Relaxed structures from a DFT study of these cases:
- ZrCl4 adsorbed on amorphous SiO2 with 4.1 OH per nm²
- the reaction O-H* + ZrCl4 → O-ZrCl3* + HCl on amorphous SiO2 with 4.1 OH per nm²

They can include metastable forms and reference structures, such as a clean host or a free molecule. Learned potentials proposed many of the starting structures, and made any amorphous part.

A slab (Cl4H12O60Si29Zr), relaxed in r2SCAN+rVV10 with the first 34 atoms held:
106
Lattice="12.0481 0 0 -0.1842 12.0409 0 0 0 30" pbc="T T F"
H 6.495 8.504 6
H 1.397 2.37 6.221
H 5.891 4.253 6.189
H 11.44 11.547 6.236
O 0.269 11.59 6.618
O 0.771 2.226 6.933
O 8.161 3.645 7.092
H 10.634 4.226 7.212
Si 6.606 3.958 7.436
Si 6.571 8.685 7.449
Si 0.771 0.764 7.654
O 7.192 10.182 7.744
H 2.94 4.14 7.884
Si 9.444 3.98 8.027
O 5.941 2.668 8.148
O 7.549 7.546 8.092
O 5.076 8.57 8.086
O 2.237 0.405 8.21
O 6.488 5.182 8.481
O 9.145 0.083 8.704
O 11.695 0.874 8.784
O 9.067 5.368 8.81
O 3.884 10.753 8.875
O 9.703 2.679 8.951
Si 7.654 6.183 8.968
Si 7.948 10.878 9
Si 3.326 0.06 9.346
Si 10.2 1.178 9.301
Si 4.285 9.267 9.312
O 8.806 9.659 9.647
O 2.968 8.441 9.835
O 6.863 11.426 10.101
O 5.329 9.28 10.562
O 2.308 11.819 10.685
Si 3.016 4.294 9.327
O 3.039 5.89 9.466
O 4.476 1.16 9.661
Si 5.362 2.515 9.664
O 4.381 3.742 9.989
O 1.804 3.578 10.131
O 7.32 6.423 10.534
Si 2.855 7.02 10.573
O 6.536 2.645 10.786
O 10.36 1.103 10.902
Si 9.184 9.501 11.219
O 1.405 6.774 11.254
O 10.663 10.033 11.487
O 11.756 3.269 11.564
O 4.132 7.049 11.593
O 9.063 3.212 11.71
Si 1.325 3.303 11.658
O 9.015 7.98 11.709
Si 7.1 11.52 11.712
Si 10.459 2.379 11.906
Si 7.691 7.083 11.945
Si 4.969 8.41 11.929
O 7.976 0.891 11.999
Si 7.636 2.468 11.963
Si 1.988 0.28 12.129
O 8.134 10.355 12.11
O 1.976 1.911 12.209
O 0.298 11.821 12.331
O 6.428 7.975 12.514
O 1.756 4.566 12.605
Si 1.176 6.09 12.715
Si 11.411 10.607 12.801
O 5.861 11.416 12.761
O 4.035 9.274 12.914
O 8.042 6.05 13.134
O 11.706 6.034 13.299
O 2.695 11.573 13.252
O 10.649 1.879 13.422
O 0.199 9.345 13.359
O 7.183 2.831 13.473
O 1.91 7.171 13.692
O 10.358 11.266 13.848
Si 3.312 10.261 13.985
H 7.381 8.381 14.281
Si 1.086 8.424 14.363
Si 5.81 11.491 14.405
Si 10.262 0.712 14.47
O 8.663 0.858 14.741
Si 8.31 6.39 14.701
Si 7.428 1.942 14.833
O 6.143 0.948 14.943
Si 11.423 6.238 14.916
O 8.011 8.014 14.926
O 2.233 9.448 14.883
O 7.019 10.522 15.015
O 4.458 10.845 14.952
H 7.896 10.948 14.952
O 9.827 6.144 15.126
O 0.019 7.685 15.347
O 7.323 5.512 15.634
O 11.154 1.008 15.778
O 0.126 5.116 15.792
H 11.807 4.235 15.884
H 7.468 3.837 16.026
H 6.542 5.98 15.974
O 7.64 2.879 16.099
Cl 5.27 7.948 16.115
H 11.015 0.437 16.54
Cl 9.452 10.214 16.779
Zr 7.277 9.13 16.899
Cl 6.18 10.683 18.248
Cl 8.02 7.409 18.301

A slab (Cl4H12O60Si29Zr), relaxed in r2SCAN+rVV10 with the first 34 atoms held:
106
Lattice="12.0481 0 0 -0.1842 12.0409 0 0 0 30" pbc="T T F"
H 6.495 8.504 6
H 1.397 2.37 6.221
H 5.891 4.253 6.189
H 11.44 11.547 6.236
O 0.269 11.59 6.618
O 0.771 2.226 6.933
O 8.161 3.645 7.092
H 10.634 4.226 7.212
Si 6.606 3.958 7.436
Si 6.571 8.685 7.449
Si 0.771 0.764 7.654
O 7.192 10.182 7.744
H 2.94 4.14 7.884
Si 9.444 3.98 8.027
O 5.941 2.668 8.148
O 7.549 7.546 8.092
O 5.076 8.57 8.086
O 2.237 0.405 8.21
O 6.488 5.182 8.481
O 9.145 0.083 8.704
O 11.695 0.874 8.784
O 9.067 5.368 8.81
O 3.884 10.753 8.875
O 9.703 2.679 8.951
Si 7.654 6.183 8.968
Si 7.948 10.878 9
Si 3.326 0.06 9.346
Si 10.2 1.178 9.301
Si 4.285 9.267 9.312
O 8.806 9.659 9.647
O 2.968 8.441 9.835
O 6.863 11.426 10.101
O 5.329 9.28 10.562
O 2.308 11.819 10.685
Si 3.01 4.296 9.331
O 3.006 5.892 9.463
O 4.472 1.165 9.662
Si 5.362 2.518 9.668
O 4.381 3.749 9.987
O 1.805 3.593 10.16
O 7.313 6.423 10.532
Si 2.851 7.021 10.576
O 6.526 2.634 10.811
O 10.338 1.082 10.903
Si 9.203 9.471 11.213
O 1.41 6.792 11.287
O 10.695 9.979 11.489
O 11.731 3.256 11.555
O 4.137 7.03 11.577
Si 1.298 3.307 11.675
O 8.994 7.959 11.715
Si 7.106 11.483 11.705
O 9.051 3.174 11.762
Si 10.454 2.345 11.92
Si 4.958 8.405 11.914
Si 7.615 2.445 11.999
Si 7.647 7.085 11.96
Si 2.012 0.281 12.142
O 7.933 0.866 12.063
O 8.197 10.373 12.099
O 1.957 1.915 12.22
O 0.334 11.784 12.362
O 6.405 8.002 12.494
O 1.681 4.572 12.649
O 5.864 11.283 12.72
Si 1.173 6.122 12.751
Si 11.438 10.564 12.8
O 3.961 9.255 12.853
O 7.921 6.032 13.15
O 11.703 6.159 13.341
O 0.25 9.31 13.346
O 2.764 11.62 13.268
O 10.704 1.808 13.411
O 7.172 2.797 13.526
O 1.961 7.163 13.733
O 10.375 11.205 13.864
Si 3.366 10.277 13.962
Si 1.177 8.456 14.372
Si 5.95 11.266 14.373
Si 10.328 0.663 14.49
H 8.03 10.44 14.592
Si 8.236 6.426 14.706
O 9.689 7.164 14.726
O 8.767 0.938 14.841
Si 7.407 1.823 14.819
Si 11.195 6.62 14.834
O 6.22 0.75 14.879
O 2.286 9.496 14.891
O 7.127 10.268 14.883
O 4.571 10.682 14.941
H 7.02 8.276 15.186
O 7.105 7.331 15.381
O 0.138 7.776 15.424
O 8.38 5.039 15.567
O 11.257 0.735 15.798
O 11.141 5.331 15.826
H 7.601 3.74 15.917
H 9.268 4.902 15.946
O 7.347 2.79 16.14
H 11.039 1.384 16.478
H 11.816 5.172 16.488
Cl 9.961 3.019 17.797
Cl 6.975 0.271 17.981
Zr 7.702 2.454 18.428
Cl 6.154 4.203 18.603
Cl 8.18 2.188 20.699

A slab (Cl4H12O60Si29Zr), relaxed in r2SCAN+rVV10 with the first 34 atoms held:
106
Lattice="12.0481 0 0 -0.1842 12.0409 0 0 0 30" pbc="T T F"
H 6.495 8.504 6
H 1.397 2.37 6.221
H 5.891 4.253 6.189
H 11.44 11.547 6.236
O 0.269 11.59 6.618
O 0.771 2.226 6.933
O 8.161 3.645 7.092
H 10.634 4.226 7.212
Si 6.606 3.958 7.436
Si 6.571 8.685 7.449
Si 0.771 0.764 7.654
O 7.192 10.182 7.744
H 2.94 4.14 7.884
Si 9.444 3.98 8.027
O 5.941 2.668 8.148
O 7.549 7.546 8.092
O 5.076 8.57 8.086
O 2.237 0.405 8.21
O 6.488 5.182 8.481
O 9.145 0.083 8.704
O 11.695 0.874 8.784
O 9.067 5.368 8.81
O 3.884 10.753 8.875
O 9.703 2.679 8.951
Si 7.654 6.183 8.968
Si 7.948 10.878 9
Si 3.326 0.06 9.346
Si 10.2 1.178 9.301
Si 4.285 9.267 9.312
O 8.806 9.659 9.647
O 2.968 8.441 9.835
O 6.863 11.426 10.101
O 5.329 9.28 10.562
O 2.308 11.819 10.685
Si 3.024 4.301 9.328
O 3.025 5.897 9.456
O 4.469 1.164 9.657
Si 5.36 2.513 9.663
O 4.393 3.752 9.988
O 1.817 3.599 10.148
O 7.323 6.42 10.535
Si 2.847 7.021 10.57
O 6.534 2.598 10.789
O 10.351 1.094 10.904
Si 9.191 9.474 11.22
O 1.393 6.788 11.255
O 11.733 3.292 11.513
O 10.66 10.024 11.541
O 4.124 7.033 11.583
O 9.046 3.194 11.689
Si 1.301 3.325 11.66
O 8.999 7.96 11.723
Si 7.1 11.491 11.701
Si 10.456 2.39 11.883
Si 4.959 8.4 11.915
Si 7.632 2.44 11.965
Si 7.657 7.074 11.968
Si 1.999 0.287 12.141
O 7.96 0.858 12.078
O 8.158 10.351 12.104
O 1.931 1.919 12.202
O 0.319 11.802 12.399
O 6.404 7.979 12.498
O 1.676 4.592 12.63
Si 1.162 6.141 12.732
O 5.845 11.306 12.698
O 3.978 9.261 12.862
Si 11.37 10.634 12.862
O 7.958 6.019 13.151
O 2.76 11.625 13.26
O 10.68 1.911 13.398
O 11.705 6.143 13.353
O 7.202 2.824 13.475
O 0.132 9.375 13.475
O 1.928 7.23 13.678
O 10.274 11.334 13.873
Si 3.363 10.285 13.959
Cl 4.248 3.323 14.198
Si 5.956 11.253 14.344
Si 1.137 8.481 14.39
H 7.991 10.316 14.375
Si 10.307 0.803 14.51
Si 8.264 6.35 14.722
Si 7.35 1.919 14.817
O 9.717 7.074 14.812
O 7.14 10.249 14.827
O 6.291 0.721 14.866
Si 11.235 6.553 14.875
O 2.273 9.512 14.881
O 4.571 10.705 14.934
O 8.81 1.23 15.011
H 7.007 8.175 15.187
O 7.123 7.241 15.407
O 8.393 4.935 15.547
O 0.164 7.727 15.453
O 11.349 0.811 15.738
H 9.273 4.809 15.936
O 11.224 5.251 15.856
O 6.846 2.901 16.045
H 7.335 3.769 16.026
H 11.53 1.613 16.232
H 0.01 4.915 16.206
Zr 4.525 3.272 16.536
Cl 2.204 3.774 16.938
Cl 5.416 5.165 17.581
Cl 4.591 1.244 17.698

A slab (Cl4H12O60Si29Zr), relaxed in r2SCAN+rVV10 with the first 34 atoms held:
106
Lattice="12.0481 0 0 -0.1842 12.0409 0 0 0 30" pbc="T T F"
H 6.495 8.504 6
H 1.397 2.37 6.221
H 5.891 4.253 6.189
H 11.44 11.547 6.236
O 0.269 11.59 6.618
O 0.771 2.226 6.933
O 8.161 3.645 7.092
H 10.634 4.226 7.212
Si 6.606 3.958 7.436
Si 6.571 8.685 7.449
Si 0.771 0.764 7.654
O 7.192 10.182 7.744
H 2.94 4.14 7.884
Si 9.444 3.98 8.027
O 5.941 2.668 8.148
O 7.549 7.546 8.092
O 5.076 8.57 8.086
O 2.237 0.405 8.21
O 6.488 5.182 8.481
O 9.145 0.083 8.704
O 11.695 0.874 8.784
O 9.067 5.368 8.81
O 3.884 10.753 8.875
O 9.703 2.679 8.951
Si 7.654 6.183 8.968
Si 7.948 10.878 9
Si 3.326 0.06 9.346
Si 10.2 1.178 9.301
Si 4.285 9.267 9.312
O 8.806 9.659 9.647
O 2.968 8.441 9.835
O 6.863 11.426 10.101
O 5.329 9.28 10.562
O 2.308 11.819 10.685
Si 3.013 4.295 9.328
O 3.032 5.891 9.455
O 4.478 1.16 9.662
Si 5.364 2.515 9.669
O 4.379 3.742 9.991
O 1.798 3.589 10.138
O 7.303 6.426 10.531
Si 2.85 7.018 10.568
O 6.53 2.635 10.813
O 10.348 1.1 10.904
Si 9.19 9.463 11.216
O 1.41 6.77 11.265
O 10.682 9.965 11.479
O 11.742 3.28 11.575
O 4.126 7.04 11.584
Si 1.314 3.316 11.666
O 8.977 7.954 11.726
Si 7.111 11.492 11.703
O 9.057 3.186 11.761
Si 10.466 2.362 11.926
Si 4.949 8.412 11.92
Si 7.625 2.452 11.996
Si 7.634 7.078 11.964
Si 1.981 0.284 12.126
O 7.945 0.871 12.056
O 8.174 10.359 12.106
O 1.946 1.912 12.203
O 0.304 11.781 12.334
O 6.386 7.978 12.516
O 1.767 4.568 12.617
Si 1.227 6.107 12.745
O 5.866 11.314 12.724
Si 11.422 10.555 12.79
O 3.985 9.282 12.873
O 7.909 5.998 13.135
O 0.229 9.307 13.349
O 2.72 11.623 13.25
O 10.695 1.825 13.422
O 11.784 6.081 13.367
O 7.181 2.802 13.525
O 2.004 7.197 13.682
O 10.34 11.213 13.821
Si 3.321 10.293 13.957
Si 1.175 8.443 14.358
Si 5.867 11.322 14.364
Si 10.31 0.66 14.47
H 7.912 10.34 14.616
Si 8.406 6.273 14.66
O 9.8 7.055 14.685
O 8.743 0.921 14.829
Si 7.406 1.836 14.821
O 6.205 0.776 14.904
Si 11.306 6.508 14.889
O 2.253 9.514 14.883
O 6.998 10.261 14.932
O 4.482 10.8 14.937
H 6.391 7.181 15.228
O 7.344 7.331 15.367
O 0.195 7.731 15.422
O 8.635 4.932 15.498
O 11.245 0.853 15.766
H 7.98 4.273 15.801
O 11.421 5.281 15.917
O 7.294 2.824 16.11
H 10.61 4.777 16.054
H 11.231 0.167 16.439
Cl 4.876 8.17 16.503
Cl 9.418 9.618 16.543
H 7.177 2.436 16.981
Zr 7.113 9.019 16.992
Cl 6.429 11.019 18.042
Cl 7.595 7.578 18.767

A slab (Cl4H12O60Si29Zr), relaxed in r2SCAN+rVV10 with the first 34 atoms held:
106
Lattice="12.0481 0 0 -0.1842 12.0409 0 0 0 30" pbc="T T F"
H 6.495 8.504 6
H 1.397 2.37 6.221
H 5.891 4.253 6.189
H 11.44 11.547 6.236
O 0.269 11.59 6.618
O 0.771 2.226 6.933
O 8.161 3.645 7.092
H 10.634 4.226 7.212
Si 6.606 3.958 7.436
Si 6.571 8.685 7.449
Si 0.771 0.764 7.654
O 7.192 10.182 7.744
H 2.94 4.14 7.884
Si 9.444 3.98 8.027
O 5.941 2.668 8.148
O 7.549 7.546 8.092
O 5.076 8.57 8.086
O 2.237 0.405 8.21
O 6.488 5.182 8.481
O 9.145 0.083 8.704
O 11.695 0.874 8.784
O 9.067 5.368 8.81
O 3.884 10.753 8.875
O 9.703 2.679 8.951
Si 7.654 6.183 8.968
Si 7.948 10.878 9
Si 3.326 0.06 9.346
Si 10.2 1.178 9.301
Si 4.285 9.267 9.312
O 8.806 9.659 9.647
O 2.968 8.441 9.835
O 6.863 11.426 10.101
O 5.329 9.28 10.562
O 2.308 11.819 10.685
Si 3.016 4.297 9.327
O 3.042 5.892 9.468
O 4.477 1.16 9.661
Si 5.362 2.516 9.664
O 4.379 3.742 9.989
O 1.802 3.586 10.132
O 7.318 6.42 10.536
Si 2.853 7.022 10.575
O 6.537 2.649 10.785
O 10.364 1.104 10.901
Si 9.18 9.495 11.22
O 1.403 6.776 11.256
O 10.663 10.018 11.484
O 11.755 3.275 11.567
O 4.125 7.055 11.6
O 9.069 3.215 11.706
Si 1.324 3.31 11.659
O 9.006 7.974 11.716
Si 7.105 11.524 11.711
Si 10.462 2.378 11.906
Si 4.965 8.416 11.931
O 7.982 0.896 11.988
Si 7.641 2.472 11.957
Si 7.683 7.076 11.951
Si 1.981 0.285 12.124
O 8.136 10.357 12.11
O 1.971 1.916 12.206
O 0.291 11.822 12.315
O 6.42 7.972 12.517
O 1.754 4.57 12.61
Si 1.182 6.097 12.722
Si 11.418 10.599 12.79
O 5.868 11.429 12.764
O 4.043 9.291 12.917
O 8.021 6.037 13.143
O 2.685 11.582 13.248
O 11.714 6.05 13.309
O 0.22 9.346 13.345
O 10.652 1.873 13.421
O 7.198 2.833 13.469
O 1.923 7.178 13.693
O 10.367 11.253 13.842
Si 3.314 10.279 13.984
H 7.243 8.311 14.301
Si 1.104 8.435 14.362
Si 5.807 11.513 14.407
Si 10.267 0.697 14.462
O 8.666 0.835 14.723
Si 8.296 6.399 14.702
Si 7.449 1.938 14.824
O 6.149 0.968 14.945
Si 11.424 6.275 14.923
O 7.931 8.006 14.922
O 2.241 9.463 14.885
O 4.447 10.887 14.95
O 7.003 10.539 15.035
H 7.889 10.941 14.952
O 9.827 6.235 15.116
O 0.041 7.709 15.355
O 7.326 5.475 15.614
O 11.151 0.989 15.777
O 0.093 5.144 15.816
H 11.785 4.254 15.869
H 7.525 3.831 15.974
O 7.695 2.874 16.085
Cl 5.192 8.08 16.13
H 7.023 5.883 16.439
H 11.02 0.406 16.531
Cl 9.446 10.148 16.766
Zr 7.226 9.149 16.891
Cl 7.934 7.306 18.205
Cl 6.248 10.691 18.34

A slab (Cl4H12O60Si29Zr), relaxed in r2SCAN+rVV10 with the first 34 atoms held:
106
Lattice="12.0481 0 0 -0.1842 12.0409 0 0 0 30" pbc="T T F"
H 6.495 8.504 6
H 1.397 2.37 6.221
H 5.891 4.253 6.189
H 11.44 11.547 6.236
O 0.269 11.59 6.618
O 0.771 2.226 6.933
O 8.161 3.645 7.092
H 10.634 4.226 7.212
Si 6.606 3.958 7.436
Si 6.571 8.685 7.449
Si 0.771 0.764 7.654
O 7.192 10.182 7.744
H 2.94 4.14 7.884
Si 9.444 3.98 8.027
O 5.941 2.668 8.148
O 7.549 7.546 8.092
O 5.076 8.57 8.086
O 2.237 0.405 8.21
O 6.488 5.182 8.481
O 9.145 0.083 8.704
O 11.695 0.874 8.784
O 9.067 5.368 8.81
O 3.884 10.753 8.875
O 9.703 2.679 8.951
Si 7.654 6.183 8.968
Si 7.948 10.878 9
Si 3.326 0.06 9.346
Si 10.2 1.178 9.301
Si 4.285 9.267 9.312
O 8.806 9.659 9.647
O 2.968 8.441 9.835
O 6.863 11.426 10.101
O 5.329 9.28 10.562
O 2.308 11.819 10.685
Si 3.019 4.299 9.328
O 3.023 5.895 9.457
O 4.468 1.164 9.658
Si 5.359 2.513 9.659
O 4.385 3.746 9.99
O 1.807 3.601 10.147
O 7.319 6.423 10.534
Si 2.851 7.021 10.57
O 6.54 2.608 10.774
O 10.346 1.087 10.904
Si 9.194 9.478 11.22
O 1.398 6.79 11.26
O 11.732 3.276 11.533
O 10.664 10.028 11.536
O 4.129 7.032 11.582
O 9.048 3.183 11.708
Si 1.298 3.321 11.661
O 9.009 7.958 11.713
Si 7.099 11.477 11.713
Si 10.454 2.369 11.901
Si 4.961 8.403 11.914
Si 7.625 2.439 11.958
Si 7.661 7.087 11.96
Si 2.001 0.29 12.136
O 7.937 0.858 12.082
O 8.163 10.347 12.095
O 1.945 1.923 12.205
O 0.324 11.805 12.388
O 6.407 7.984 12.498
O 1.68 4.589 12.63
Si 1.171 6.137 12.733
O 5.855 11.276 12.728
O 3.969 9.256 12.859
Si 11.377 10.635 12.855
O 7.965 6.024 13.141
O 2.754 11.631 13.262
O 10.68 1.88 13.41
O 11.715 6.141 13.357
O 0.154 9.371 13.448
O 7.158 2.846 13.452
O 1.94 7.221 13.684
O 10.339 11.333 13.91
Si 3.363 10.288 13.952
Cl 4.231 3.445 14.248
Si 1.145 8.48 14.377
Si 5.953 11.275 14.382
Si 10.261 0.792 14.532
Si 8.301 6.314 14.703
Si 7.312 1.934 14.79
O 9.723 7.083 14.802
O 6.221 0.768 14.854
Si 11.243 6.563 14.873
O 2.27 9.517 14.88
O 4.553 10.709 14.939
O 8.757 1.238 14.968
H 7.19 9.487 14.975
O 7.208 10.452 14.953
O 7.157 7.264 15.341
O 0.168 7.739 15.448
O 8.466 4.902 15.526
O 11.134 0.983 15.877
H 9.372 4.758 15.857
O 11.202 5.268 15.86
H 11.931 0.469 16.005
O 6.855 2.946 16.024
H 7.415 3.772 16.006
H 6.654 6.93 16.094
H -0.035 4.841 16.16
Zr 4.622 3.454 16.556
Cl 2.409 4.196 17.066
Cl 5.688 5.347 17.55
Cl 4.539 1.425 17.708

A slab (H12O60Si29), relaxed in r2SCAN+rVV10 with the first 34 atoms held:
101
Lattice="12.0481 0 0 -0.1842 12.0409 0 0 0 30" pbc="T T F"
H 6.495 8.504 6
H 1.397 2.37 6.221
H 5.891 4.253 6.189
H 11.44 11.547 6.236
O 0.269 11.59 6.618
O 0.771 2.226 6.933
O 8.161 3.645 7.092
H 10.634 4.226 7.212
Si 6.606 3.958 7.436
Si 6.571 8.685 7.449
Si 0.771 0.764 7.654
O 7.192 10.182 7.744
H 2.94 4.14 7.884
Si 9.444 3.98 8.027
O 5.941 2.668 8.148
O 7.549 7.546 8.092
O 5.076 8.57 8.086
O 2.237 0.405 8.21
O 6.488 5.182 8.481
O 9.145 0.083 8.704
O 11.695 0.874 8.784
O 9.067 5.368 8.81
O 3.884 10.753 8.875
O 9.703 2.679 8.951
Si 7.654 6.183 8.968
Si 7.948 10.878 9
Si 3.326 0.06 9.346
Si 10.2 1.178 9.301
Si 4.285 9.267 9.312
O 8.806 9.659 9.647
O 2.968 8.441 9.835
O 6.863 11.426 10.101
O 5.329 9.28 10.562
O 2.308 11.819 10.685
Si 3.023 4.288 9.323
O 3.032 5.885 9.445
O 4.472 1.162 9.66
Si 5.365 2.512 9.665
O 4.389 3.745 9.991
O 1.815 3.56 10.124
O 7.337 6.417 10.541
Si 2.856 7.012 10.555
O 6.538 2.625 10.79
O 10.36 1.103 10.902
O 1.403 6.766 11.232
Si 9.17 9.495 11.225
O 11.758 3.274 11.547
O 10.641 10.048 11.52
Si 1.328 3.292 11.648
O 4.13 7.027 11.572
O 9.055 3.203 11.724
O 9.014 7.975 11.708
Si 7.085 11.512 11.71
Si 10.461 2.386 11.895
Si 4.971 8.389 11.913
O 7.977 0.875 12.025
Si 7.63 2.451 11.974
Si 7.689 7.078 11.97
Si 1.99 0.267 12.135
O 8.12 10.351 12.109
O 1.966 1.9 12.214
O 0.3 11.809 12.36
O 6.407 7.949 12.508
O 1.766 4.556 12.592
Si 1.184 6.081 12.689
O 5.823 11.414 12.726
Si 11.396 10.606 12.83
O 4.01 9.238 12.891
O 8.044 6.054 13.164
O 11.715 6.026 13.266
O 2.703 11.564 13.259
O 10.68 1.885 13.408
O 0.181 9.341 13.386
O 7.164 2.812 13.481
O 1.915 7.162 13.672
O 10.364 11.273 13.913
Si 3.327 10.24 13.969
Si 1.088 8.405 14.354
Si 5.865 11.407 14.382
Si 10.28 0.75 14.476
Si 8.365 6.469 14.714
O 8.706 0.927 14.806
Si 7.398 1.926 14.845
H 7.561 8.675 14.807
H 7.956 10.765 14.795
O 6.171 0.869 14.943
Si 11.444 6.197 14.888
O 2.243 9.425 14.876
O 7.058 10.431 14.906
O 4.502 10.759 14.938
O 8.279 8.047 14.98
O 9.865 6.038 15.113
O 0.034 7.648 15.342
H 11.926 4.177 15.745
O 0.2 5.082 15.738
O 7.378 5.587 15.681
O 11.215 1.058 15.762
H 7.425 3.856 15.982
O 7.486 2.891 16.112
H 6.612 6.029 16.053
H 11.132 0.52 16.549

A slab (Cl3H11O60Si29Zr), relaxed in r2SCAN+rVV10 with the first 34 atoms held:
104
Lattice="12.0481 0 0 -0.1842 12.0409 0 0 0 30" pbc="T T F"
H 6.495 8.504 6
H 1.397 2.37 6.221
H 5.891 4.253 6.189
H 11.44 11.547 6.236
O 0.269 11.59 6.618
O 0.771 2.226 6.933
O 8.161 3.645 7.092
H 10.634 4.226 7.212
Si 6.606 3.958 7.436
Si 6.571 8.685 7.449
Si 0.771 0.764 7.654
O 7.192 10.182 7.744
H 2.94 4.14 7.884
Si 9.444 3.98 8.027
O 5.941 2.668 8.148
O 7.549 7.546 8.092
O 5.076 8.57 8.086
O 2.237 0.405 8.21
O 6.488 5.182 8.481
O 9.145 0.083 8.704
O 11.695 0.874 8.784
O 9.067 5.368 8.81
O 3.884 10.753 8.875
O 9.703 2.679 8.951
Si 7.654 6.183 8.968
Si 7.948 10.878 9
Si 3.326 0.06 9.346
Si 10.2 1.178 9.301
Si 4.285 9.267 9.312
O 8.806 9.659 9.647
O 2.968 8.441 9.835
O 6.863 11.426 10.101
O 5.329 9.28 10.562
O 2.308 11.819 10.685
Si 3.024 4.288 9.323
O 3.031 5.886 9.443
O 4.475 1.161 9.659
Si 5.366 2.512 9.666
O 4.392 3.746 9.991
O 1.816 3.562 10.124
O 7.346 6.417 10.547
Si 2.85 7.011 10.554
O 6.54 2.613 10.793
O 10.355 1.103 10.901
O 1.396 6.767 11.229
Si 9.172 9.485 11.223
O 11.752 3.275 11.537
O 10.636 10.047 11.509
Si 1.322 3.297 11.647
O 4.126 7.024 11.57
O 9.053 3.199 11.737
O 9.006 7.975 11.733
Si 7.087 11.522 11.701
Si 10.462 2.382 11.902
Si 4.959 8.387 11.91
O 7.985 0.871 12.028
Si 7.628 2.449 11.985
Si 7.675 7.077 11.983
Si 1.991 0.274 12.134
O 8.101 10.333 12.12
O 1.963 1.905 12.211
O 0.305 11.803 12.347
O 6.401 7.965 12.5
O 1.757 4.562 12.59
Si 1.176 6.087 12.691
O 5.829 11.406 12.719
Si 11.393 10.611 12.821
O 3.997 9.246 12.876
O 8.018 6.068 13.193
O 11.709 6.034 13.272
O 2.713 11.578 13.259
O 10.696 1.878 13.406
O 0.169 9.342 13.382
O 7.144 2.792 13.487
O 1.909 7.174 13.665
O 10.34 11.277 13.87
H 7.593 10.057 13.955
Si 3.319 10.243 13.961
Si 1.083 8.414 14.355
Si 5.858 11.413 14.367
Si 10.29 0.743 14.482
O 7.152 10.421 14.749
O 8.731 0.975 14.824
Si 8.322 6.446 14.751
Si 7.408 1.927 14.865
Si 11.439 6.21 14.895
O 2.236 9.438 14.869
O 4.512 10.748 14.922
O 6.201 0.837 14.965
O 9.856 6.103 15.117
O 8.073 8.013 15.061
O 0.036 7.657 15.346
O 11.262 1.023 15.741
O 0.176 5.087 15.745
O 7.319 5.537 15.663
H 11.896 4.185 15.775
H 7.354 3.862 15.946
O 7.439 2.903 16.12
H 11.194 0.436 16.498
H 7.212 5.893 16.56
Zr 7.901 9.288 16.566
Cl 10.027 10.183 17.02
Cl 6.262 10.651 17.603
Cl 7.708 7.51 18.143

A slab (Cl3H11O60Si29Zr), relaxed in r2SCAN+rVV10 with the first 34 atoms held:
104
Lattice="12.0481 0 0 -0.1842 12.0409 0 0 0 30" pbc="T T F"
H 6.495 8.504 6
H 1.397 2.37 6.221
H 5.891 4.253 6.189
H 11.44 11.547 6.236
O 0.269 11.59 6.618
O 0.771 2.226 6.933
O 8.161 3.645 7.092
H 10.634 4.226 7.212
Si 6.606 3.958 7.436
Si 6.571 8.685 7.449
Si 0.771 0.764 7.654
O 7.192 10.182 7.744
H 2.94 4.14 7.884
Si 9.444 3.98 8.027
O 5.941 2.668 8.148
O 7.549 7.546 8.092
O 5.076 8.57 8.086
O 2.237 0.405 8.21
O 6.488 5.182 8.481
O 9.145 0.083 8.704
O 11.695 0.874 8.784
O 9.067 5.368 8.81
O 3.884 10.753 8.875
O 9.703 2.679 8.951
Si 7.654 6.183 8.968
Si 7.948 10.878 9
Si 3.326 0.06 9.346
Si 10.2 1.178 9.301
Si 4.285 9.267 9.312
O 8.806 9.659 9.647
O 2.968 8.441 9.835
O 6.863 11.426 10.101
O 5.329 9.28 10.562
O 2.308 11.819 10.685
Si 3.023 4.288 9.323
O 3.031 5.886 9.443
O 4.475 1.161 9.66
Si 5.366 2.513 9.667
O 4.39 3.746 9.991
O 1.814 3.563 10.124
O 7.345 6.417 10.547
Si 2.85 7.012 10.555
O 6.539 2.616 10.793
O 10.354 1.103 10.901
O 1.397 6.767 11.23
Si 9.172 9.484 11.223
O 11.752 3.275 11.538
O 10.637 10.045 11.508
Si 1.321 3.297 11.648
O 4.126 7.024 11.571
O 9.053 3.2 11.739
O 9.005 7.975 11.734
Si 7.088 11.522 11.701
Si 10.462 2.381 11.902
Si 4.959 8.388 11.91
O 7.984 0.872 12.025
Si 7.627 2.449 11.985
Si 7.673 7.077 11.983
Si 1.99 0.274 12.134
O 8.103 10.334 12.12
O 1.963 1.906 12.21
O 0.304 11.805 12.343
O 6.4 7.966 12.5
O 1.756 4.561 12.591
Si 1.177 6.086 12.692
O 5.831 11.406 12.721
Si 11.396 10.61 12.819
O 3.996 9.247 12.876
O 8.014 6.067 13.193
O 11.709 6.034 13.272
O 2.709 11.578 13.259
O 10.696 1.874 13.406
O 0.176 9.342 13.376
O 7.143 2.791 13.488
O 1.91 7.172 13.667
O 10.345 11.273 13.871
H 7.595 10.059 13.966
Si 3.318 10.244 13.961
Si 1.085 8.414 14.353
Si 5.857 11.414 14.368
Si 10.29 0.74 14.481
O 8.728 0.966 14.816
Si 8.317 6.442 14.751
O 7.148 10.422 14.758
Si 7.41 1.924 14.864
Si 11.436 6.214 14.894
O 2.237 9.437 14.87
O 4.51 10.75 14.921
O 6.199 0.837 14.969
O 9.853 6.112 15.113
O 8.054 8.007 15.066
O 0.034 7.661 15.343
O 11.255 1.026 15.743
O 0.17 5.093 15.749
O 7.321 5.526 15.664
H 11.888 4.192 15.782
H 7.364 3.855 15.95
O 7.452 2.896 16.121
H 11.17 0.454 16.511
H 7.219 5.878 16.563
Zr 7.883 9.275 16.575
Cl 9.998 10.198 17.025
Cl 6.218 10.604 17.61
Cl 7.73 7.489 18.15
